Relaxed surfaces of LuZrF7 (P21)

Miller indices refer to the conventional cell with roughly a = 6.0 Å, b = 5.6 Å, c = 8.1 Å, beta = 102.5°. A slab's termination, or an adsorbate's site, needn't be the most stable one. Unless it was free, the lattice is the bulk crystal's, which may come from another functional.

A (001) slab (28 F, 4 Lu and 4 Zr atoms), relaxed in r2SCAN:
36
Lattice="5.7159 0 0 0 5.9593 0 0 0 31.4913" pbc="T T F"
F 1.335 2.401 7.584
F 2.961 0.933 9.429
F 5.715 0.828 9.481
Zr 1.425 2.317 9.475
F 2.873 3.789 9.569
F 0.046 3.847 9.699
Lu 4.24 5.332 10.399
F 1.462 2.105 11.535
F 2.524 5.641 11.652
F 5.358 0.188 11.986
F 4.325 3.71 11.966
Lu 1.395 0.57 13.228
F 2.937 2.086 13.779
F 5.692 2.11 13.878
Zr 4.307 3.571 13.982
F 0.178 4.823 14.081
F 2.96 5.058 14.099
F 1.414 0.712 15.521
F 4.272 3.383 15.97
F 0.102 4.997 17.392
F 3.036 5.232 17.41
Zr 1.449 0.525 17.509
F 2.834 1.986 17.613
F 0.079 2.01 17.713
Lu 4.253 3.526 18.263
F 1.467 0.386 19.525
F 2.5 3.908 19.505
F 5.382 4.414 19.839
F 4.32 1.991 19.956
Lu 1.382 4.724 21.092
F 2.904 0.248 21.792
F 0.015 0.307 21.922
Zr 4.283 1.779 22.017
F 2.857 3.268 22.011
F 0.103 3.163 22.062
F 4.193 1.695 23.908
